Relaxed structures from a DFT study of As on Ga's site at the As core of the 30° Shockley partial in GaAs (F-43m)

They can include metastable forms and reference structures, such as a clean host or a free molecule. Learned potentials proposed many of the starting structures, and made any amorphous part.

The defect in the dipole's cell (As289Ga287, charge -2), relaxed in r2SCAN:
576
Lattice="21.4436 -19.6645 0.9696 20.3312 19.6645 -0.8532 0 0 16.0337" pbc="T T T"
As 12.488 9.371 -0.397
Ga 14.821 10.191 -0.255
Ga 28.728 10.239 -0.254
As 17.179 6.104 -0.217
As 24.151 6.124 -0.154
Ga 19.5 6.924 -0.169
Ga 26.457 6.944 -0.195
As 19.483 9.38 -0.168
As 26.43 9.393 -0.187
As 14.852 12.657 -0.214
Ga 21.801 10.201 -0.149
As 21.806 12.655 -0.102
Ga 17.184 13.475 -0.127
Ga 24.118 13.479 -0.114
As 17.246 15.933 -0.032
As 24.138 15.93 -0.024
Ga 19.576 16.77 0.01
Ga 26.864 -2.855 0.221
Ga 12.983 -2.87 0.288
As 31.647 -3.587 0.385
Ga 10.736 -6.273 0.537
Ga 31.627 -6.072 0.476
As 8.398 -6.997 0.647
As 10.762 -3.875 0.591
Ga 6.106 -2.894 0.793
Ga 34.003 -2.809 0.863
As 6.087 -0.433 1.002
Ga 3.867 0.438 1.039
As 41.193 -0.43 1.141
Ga 38.914 0.408 1.185
As 4.205 2.884 1.213
As 34.167 -0.366 1.291
Ga 6.581 3.67 1.261
As 6.633 6.133 1.346
Ga 34.488 3.753 1.524
Ga 8.996 6.881 1.464
As 11.404 2.758 1.567
As 34.527 6.194 1.566
Ga 11.327 10.236 1.579
As 32.188 3.002 1.686
Ga 13.716 3.636 1.713
As 13.678 6.102 1.669
Ga 29.909 7.009 1.692
As 29.895 9.446 1.727
As 20.675 6.117 1.845
As 27.622 6.142 1.802
Ga 16.004 6.924 1.771
As 15.998 9.385 1.765
Ga 18.323 10.202 1.833
Ga 25.272 10.205 1.826
Ga 11.742 0.319 1.869
As 18.424 2.845 1.863
As 25.381 2.859 1.902
Ga 20.733 3.663 1.892
Ga 27.677 3.686 1.852
Ga 22.987 6.934 1.851
As 22.962 9.386 1.852
As 18.341 12.66 1.881
As 25.266 12.652 1.872
Ga 20.663 13.483 1.914
As 9.503 -0.653 1.983
As 16.279 -0.432 2.031
As 23.226 -0.419 2.033
As 30.049 -0.404 1.951
Ga 18.567 0.394 2.013
Ga 25.522 0.406 1.999
As 20.71 15.938 2.006
Ga 23.027 16.776 2.005
As 18.717 -16.792 2.223
Ga 21.028 -15.959 2.189
As 21.055 -3.688 2.181
Ga 16.413 -2.878 2.205
Ga 23.362 -2.87 2.178
As 21.102 -13.504 2.258
Ga 16.501 -12.67 2.329
Ga 23.422 -12.682 2.259
As 23.451 -10.225 2.282
Ga 18.817 -9.408 2.299
Ga 25.775 -9.409 2.315
As 18.801 -6.958 2.28
As 25.772 -6.953 2.289
Ga 21.109 -6.14 2.252
As 14.127 -3.716 2.292
As 28.057 -3.676 2.266
Ga 30.377 -2.819 2.31
As 30.454 -10.289 2.43
As 16.509 -10.224 2.355
Ga 14.167 -6.158 2.358
Ga 28.098 -6.133 2.351
Ga 32.174 0.661 2.382
Ga 11.883 -9.428 2.505
As 32.795 -6.946 2.514
Ga 9.568 -3.022 2.549
As 11.872 -6.993 2.552
Ga 7.239 -6.195 2.67
Ga 35.137 -6.159 2.748
As 7.251 -3.763 2.744
As 35.192 -3.699 2.846
Ga 7.455 0.396 2.892
Ga 37.548 -2.896 2.953
As 2.792 -0.424 3.041
Ga 0.522 0.418 3.075
As 37.785 -0.442 3.176
Ga 35.505 0.364 3.264
As 7.776 2.832 3.264
As 35.612 2.854 3.477
Ga 10.17 3.578 3.501
As 10.158 6.069 3.516
Ga 12.488 6.921 3.645
Ga 33.377 7.012 3.592
As 12.496 9.4 3.614
Ga 31.083 3.858 3.701
As 31.05 6.274 3.701
As 14.927 2.84 3.77
As 28.842 2.869 3.844
Ga 17.243 3.662 3.847
As 17.19 6.12 3.793
Ga 19.509 6.935 3.842
Ga 26.464 6.959 3.812
As 19.494 9.391 3.84
As 26.438 9.41 3.821
Ga 14.828 10.213 3.756
Ga 28.743 10.245 3.755
As 14.852 12.677 3.799
As 21.912 2.853 3.911
Ga 24.214 3.673 3.899
As 24.159 6.128 3.854
Ga 21.812 10.212 3.861
As 21.826 12.668 3.906
Ga 17.185 13.484 3.888
Ga 24.142 13.495 3.894
As 12.826 -0.464 3.953
As 19.752 -0.42 4.029
As 26.636 -0.419 4.043
Ga 15.106 0.39 4.011
Ga 22.048 0.401 4.02
Ga 28.918 0.386 3.975
As 17.241 15.941 3.991
As 24.19 15.95 3.977
Ga 19.573 16.773 4.027
As 22.17 -16.783 4.184
Ga 17.573 -15.967 4.247
Ga 24.502 -15.952 4.189
As 17.582 -3.692 4.211
As 24.541 -3.69 4.204
Ga 19.879 -2.87 4.17
Ga 26.855 -2.864 4.237
As 17.641 -13.509 4.314
As 24.58 -13.495 4.262
Ga 19.951 -12.687 4.273
Ga 26.916 -12.683 4.306
As 19.972 -10.232 4.297
As 26.951 -10.22 4.327
Ga 22.287 -9.412 4.285
As 22.276 -6.959 4.263
Ga 17.634 -6.141 4.283
Ga 24.593 -6.143 4.28
Ga 12.961 -2.899 4.288
Ga 15.352 -9.405 4.369
Ga 29.289 -9.412 4.406
As 15.331 -6.962 4.355
As 29.302 -6.935 4.376
As 31.663 -3.585 4.389
As 13.045 -10.215 4.488
Ga 31.633 -6.071 4.479
Ga 10.698 -6.126 4.559
As 10.666 -3.668 4.616
As 8.402 -6.976 4.657
Ga 6.179 -2.887 4.79
Ga 34.041 -2.848 4.856
As 6.356 -0.424 4.931
Ga 32.254 0.655 4.866
Ga 4.058 0.419 4.997
As 41.155 -0.427 5.181
Ga 38.868 0.409 5.234
As 4.231 2.882 5.206
Ga 6.581 3.692 5.25
As 34.372 -0.433 5.289
As 6.637 6.156 5.34
Ga 34.507 3.759 5.5
Ga 8.977 6.958 5.471
As 11.393 2.822 5.576
As 32.225 2.98 5.649
As 34.534 6.2 5.567
Ga 11.332 10.254 5.591
Ga 13.718 3.66 5.727
As 13.685 6.124 5.681
Ga 29.905 7.026 5.732
Ga 27.671 3.694 5.83
As 27.62 6.151 5.811
Ga 16.012 6.937 5.78
As 16.005 9.397 5.772
As 29.895 9.464 5.752
Ga 18.331 10.209 5.841
Ga 25.285 10.226 5.838
As 30.243 -0.349 5.946
Ga 11.683 0.38 5.905
As 18.432 2.852 5.876
As 25.377 2.861 5.909
Ga 20.742 3.669 5.904
As 20.683 6.125 5.855
Ga 22.996 6.945 5.858
As 22.974 9.4 5.861
As 18.355 12.666 5.886
As 25.29 12.679 5.886
Ga 20.678 13.491 5.92
As 16.285 -0.421 6.041
As 23.204 -0.422 6.046
Ga 18.577 0.399 6.013
Ga 25.489 0.406 6.03
As 20.739 15.946 6.007
Ga 23.064 16.785 6.005
As 18.712 -16.791 6.236
Ga 21.029 -15.96 6.201
As 21.051 -3.69 6.186
Ga 16.41 -2.872 6.204
Ga 23.357 -2.872 6.186
As 21.104 -13.504 6.269
Ga 16.506 -12.666 6.332
Ga 23.425 -12.68 6.27
As 23.456 -10.223 6.291
Ga 18.818 -9.407 6.306
Ga 25.782 -9.404 6.323
As 18.799 -6.958 6.285
As 25.782 -6.946 6.297
Ga 21.107 -6.141 6.259
As 14.121 -3.704 6.3
As 28.081 -3.66 6.271
Ga 30.405 -2.784 6.309
As 16.51 -10.22 6.361
As 30.447 -10.237 6.438
Ga 14.168 -6.147 6.364
Ga 28.111 -6.123 6.358
Ga 11.875 -9.394 6.501
As 11.86 -6.948 6.538
As 32.795 -6.933 6.527
Ga 7.266 -6.153 6.686
Ga 9.584 -2.855 6.723
Ga 35.135 -6.151 6.769
As 7.289 -3.707 6.778
As 35.178 -3.692 6.882
Ga 37.53 -2.882 6.972
As 2.9 -0.414 6.999
Ga 0.605 0.414 7.046
Ga 7.457 0.457 6.982
As 9.687 -0.425 7.058
As 37.698 -0.422 7.225
Ga 35.407 0.445 7.348
As 7.742 2.898 7.268
As 35.596 2.903 7.494
Ga 10.124 3.682 7.475
As 10.14 6.142 7.502
Ga 33.372 7.008 7.591
As 12.499 9.408 7.625
Ga 31.084 3.74 7.685
As 31.07 6.192 7.697
Ga 12.486 6.931 7.656
As 14.936 2.841 7.772
As 28.813 2.891 7.842
As 17.192 6.126 7.803
Ga 26.463 6.959 7.823
As 19.497 9.396 7.85
As 26.44 9.413 7.832
Ga 14.832 10.211 7.766
Ga 28.737 10.268 7.768
As 14.861 12.673 7.805
As 12.897 -0.44 7.949
Ga 29.001 0.446 7.91
As 21.918 2.855 7.921
Ga 17.248 3.671 7.859
Ga 24.22 3.679 7.908
As 24.158 6.134 7.864
Ga 19.513 6.941 7.852
Ga 21.815 10.218 7.87
As 21.83 12.673 7.917
Ga 17.193 13.484 7.891
Ga 24.146 13.503 7.907
As 19.755 -0.421 8.033
As 26.703 -0.408 8.02
Ga 22.044 0.401 8.031
As 17.258 15.94 7.984
As 24.192 15.957 7.995
Ga 19.591 16.774 8.024
Ga 15.158 0.402 8.056
As 22.19 -16.785 8.185
Ga 24.519 -15.959 8.19
As 17.578 -3.693 8.212
As 24.548 -3.683 8.209
Ga 19.876 -2.871 8.175
Ga 26.866 -2.857 8.237
Ga 17.576 -15.96 8.26
As 17.641 -13.503 8.323
As 24.589 -13.5 8.267
Ga 19.953 -12.684 8.282
Ga 26.922 -12.685 8.314
As 19.975 -10.229 8.304
As 26.952 -10.221 8.338
Ga 22.291 -9.409 8.293
As 22.28 -6.955 8.269
Ga 17.63 -6.142 8.287
Ga 24.599 -6.138 8.287
Ga 12.978 -2.875 8.315
Ga 15.346 -9.408 8.374
Ga 29.286 -9.404 8.429
As 15.327 -6.964 8.36
As 29.298 -6.93 8.394
As 31.647 -3.584 8.403
As 13.033 -10.208 8.485
Ga 31.629 -6.067 8.494
Ga 10.724 -6.155 8.59
As 8.41 -6.959 8.673
As 10.713 -3.721 8.677
Ga 6.175 -2.861 8.815
Ga 34.003 -2.808 8.88
As 6.323 -0.4 8.988
Ga 4.034 0.422 9.043
As 41.216 -0.427 9.148
Ga 10.944 0.342 9.184
Ga 38.93 0.41 9.197
As 4.222 2.885 9.225
As 34.161 -0.365 9.308
Ga 6.568 3.704 9.275
As 6.633 6.161 9.362
As 11.29 2.797 9.47
Ga 34.487 3.754 9.536
Ga 8.979 6.943 9.502
As 34.528 6.195 9.573
Ga 11.331 10.25 9.604
As 32.188 3.002 9.701
Ga 13.669 3.577 9.72
As 13.655 6.067 9.686
Ga 29.911 7.018 9.708
As 29.898 9.457 9.744
As 27.625 6.147 9.818
Ga 15.987 6.908 9.789
As 15.992 9.376 9.782
Ga 18.319 10.199 9.85
Ga 25.286 10.229 9.847
As 18.439 2.849 9.882
As 25.384 2.861 9.918
Ga 20.744 3.672 9.911
Ga 27.679 3.69 9.868
As 20.684 6.126 9.864
Ga 22.996 6.947 9.869
As 22.974 9.401 9.87
As 18.344 12.659 9.896
As 25.293 12.682 9.896
Ga 20.667 13.486 9.928
As 23.226 -0.418 10.043
As 30.046 -0.404 9.968
Ga 18.606 0.397 10.026
Ga 25.523 0.406 10.012
As 20.723 15.942 10.019
Ga 23.045 16.781 10.018
As 16.334 -0.426 10.066
As 18.726 -16.791 10.238
Ga 21.04 -15.961 10.204
As 21.054 -3.687 10.191
Ga 16.417 -2.878 10.213
Ga 23.362 -2.869 10.191
As 21.108 -13.505 10.274
Ga 16.501 -12.668 10.341
Ga 23.429 -12.684 10.276
As 23.454 -10.227 10.3
Ga 18.818 -9.406 10.311
Ga 25.779 -9.412 10.335
As 18.8 -6.956 10.289
As 25.773 -6.955 10.308
Ga 21.108 -6.139 10.264
As 14.13 -3.706 10.325
As 28.057 -3.677 10.286
Ga 30.376 -2.819 10.329
As 16.509 -10.221 10.365
Ga 14.175 -6.145 10.375
Ga 28.098 -6.134 10.375
Ga 32.17 0.661 10.399
As 30.448 -10.246 10.46
Ga 11.88 -9.4 10.516
As 32.798 -6.935 10.535
As 11.871 -6.957 10.572
Ga 7.269 -6.144 10.702
Ga 35.139 -6.154 10.767
As 7.302 -3.699 10.791
Ga 9.613 -2.862 10.755
As 35.194 -3.695 10.863
Ga 37.551 -2.894 10.966
As 2.855 -0.417 11.024
Ga 7.487 0.404 11.044
As 9.759 -0.432 11.149
Ga 0.567 0.415 11.067
As 37.785 -0.439 11.181
Ga 35.505 0.366 11.275
As 7.714 2.859 11.288
As 35.613 2.857 11.489
Ga 10.098 3.575 11.451
As 10.147 6.063 11.523
As 12.949 -0.512 11.646
Ga 33.379 7.006 11.596
As 12.492 9.385 11.633
Ga 31.083 3.857 11.715
As 31.051 6.272 11.714
Ga 12.478 6.9 11.661
As 14.926 2.79 11.767
As 17.181 6.107 11.807
Ga 26.467 6.961 11.828
As 26.441 9.412 11.839
Ga 14.821 10.203 11.773
Ga 28.746 10.251 11.773
As 14.849 12.67 11.815
As 21.917 2.853 11.928
As 28.841 2.868 11.86
Ga 17.231 3.65 11.856
Ga 24.217 3.675 11.916
As 24.162 6.13 11.871
Ga 19.501 6.929 11.858
As 19.488 9.385 11.856
Ga 21.806 10.208 11.877
As 21.819 12.663 11.923
Ga 17.181 13.48 11.902
Ga 24.133 13.491 11.914
As 19.772 -0.42 12.048
Ga 22.061 0.401 12.037
Ga 28.915 0.386 11.992
As 17.238 15.938 12.003
As 24.173 15.944 12.001
Ga 19.569 16.772 12.035
As 26.632 -0.419 12.06
Ga 15.147 0.339 12.07
As 22.18 -16.785 12.2
Ga 24.511 -15.957 12.208
As 17.59 -3.695 12.221
As 24.538 -3.69 12.22
Ga 19.885 -2.871 12.184
Ga 17.576 -15.966 12.26
As 17.641 -13.508 12.327
As 24.585 -13.499 12.281
Ga 19.952 -12.686 12.287
Ga 26.919 -12.686 12.335
As 19.971 -10.23 12.312
Ga 22.286 -9.411 12.301
As 22.273 -6.957 12.278
Ga 17.64 -6.142 12.296
Ga 24.591 -6.143 12.297
Ga 26.853 -2.864 12.255
As 26.952 -10.222 12.353
Ga 15.355 -9.407 12.381
Ga 29.289 -9.413 12.448
As 15.339 -6.965 12.367
As 29.302 -6.936 12.405
As 31.662 -3.584 12.408
Ga 13.006 -2.847 12.364
As 13.051 -10.225 12.483
Ga 31.633 -6.07 12.502
Ga 10.719 -6.133 12.614
As 8.413 -6.97 12.682
As 10.714 -3.691 12.737
Ga 6.156 -2.887 12.823
Ga 34.042 -2.847 12.873
Ga 32.253 0.655 12.882
As 6.283 -0.431 13.005
Ga 4.012 0.419 13.049
As 41.158 -0.427 13.165
Ga 38.87 0.409 13.233
As 4.217 2.879 13.238
As 34.373 -0.432 13.303
Ga 6.57 3.681 13.303
As 11.333 0.144 13.362
As 6.634 6.141 13.376
As 11.358 2.694 13.466
Ga 34.507 3.758 13.513
Ga 8.991 6.894 13.52
As 34.534 6.198 13.579
Ga 11.327 10.237 13.611
As 32.225 2.98 13.664
Ga 13.715 3.561 13.73
As 13.652 6.05 13.692
Ga 29.904 7.016 13.746
Ga 27.67 3.69 13.846
As 27.618 6.145 13.826
Ga 15.984 6.896 13.795
As 15.987 9.365 13.787
As 29.896 9.45 13.765
As 18.428 2.844 13.887
As 25.376 2.859 13.927
Ga 20.736 3.664 13.918
As 20.677 6.118 13.869
Ga 22.989 6.935 13.873
As 22.962 9.387 13.877
Ga 18.314 10.189 13.857
Ga 25.273 10.208 13.854
As 18.338 12.649 13.901
As 25.268 12.655 13.904
Ga 20.659 13.478 13.934
As 30.241 -0.349 13.962
Ga 18.605 0.395 14.039
Ga 25.487 0.405 14.05
As 20.71 15.934 14.022
Ga 23.026 16.775 14.021
As 16.334 -0.44 14.078
As 23.202 -0.422 14.07
As 18.711 -16.79 14.25
Ga 21.028 -15.96 14.215
As 21.05 -3.689 14.205
Ga 16.432 -2.887 14.225
Ga 23.356 -2.872 14.204
As 21.102 -13.503 14.283
Ga 16.506 -12.667 14.347
Ga 23.423 -12.679 14.285
As 23.453 -10.222 14.308
Ga 18.817 -9.406 14.322
Ga 25.779 -9.406 14.345
As 18.798 -6.957 14.303
As 25.779 -6.946 14.316
Ga 21.106 -6.14 14.276
As 14.155 -3.73 14.337
As 28.079 -3.659 14.291
Ga 30.403 -2.783 14.327
As 16.509 -10.221 14.376
Ga 14.185 -6.166 14.386
Ga 28.108 -6.122 14.381
As 30.452 -10.282 14.47
Ga 11.89 -9.447 14.508
As 11.895 -7.022 14.543
As 32.792 -6.945 14.545
Ga 7.241 -6.183 14.704
Ga 35.131 -6.158 14.785
As 7.241 -3.75 14.805
Ga 9.522 -2.888 14.809
As 35.176 -3.696 14.897
Ga 37.527 -2.884 14.986
As 2.815 -0.422 15.014
Ga 7.33 0.327 15.105
Ga 0.546 0.416 15.056
As 37.702 -0.422 15.232
As 7.71 2.788 15.299
Ga 35.41 0.445 15.361
As 9.541 -0.517 15.527
As 35.594 2.905 15.511
Ga 10.134 3.424 15.505
As 10.159 5.969 15.525
Ga 33.377 6.993 15.611
Ga 31.084 3.737 15.702
As 31.07 6.187 15.714
Ga 12.469 6.883 15.666
As 14.918 2.792 15.794
As 12.8 -0.475 15.862
Ga 29.001 0.445 15.928
As 21.912 2.85 15.937
As 28.812 2.89 15.859
Ga 17.226 3.644 15.865
Ga 24.214 3.672 15.925
As 26.702 -0.406 16.039
Ga 15.073 0.323 16.026
As 19.754 -0.424 16.069
Ga 22.041 0.398 16.059
As 22.174 -16.786 16.206
Ga 24.504 -15.953 16.214
As 17.586 -3.697 16.243
As 24.546 -3.682 16.227
Ga 19.88 -2.875 16.2
Ga 17.574 -15.96 16.275
As 17.637 -13.503 16.339
As 24.581 -13.497 16.286
Ga 19.949 -12.683 16.298
Ga 26.918 -12.692 16.34
As 19.972 -10.228 16.322
Ga 22.287 -9.409 16.31
As 22.277 -6.954 16.287
Ga 17.635 -6.145 16.311
Ga 24.595 -6.137 16.304
As 26.951 -10.227 16.359
Ga 15.349 -9.418 16.396
Ga 29.29 -9.421 16.447
As 15.335 -6.975 16.386
As 29.299 -6.942 16.41
As 13.04 -10.23 16.507
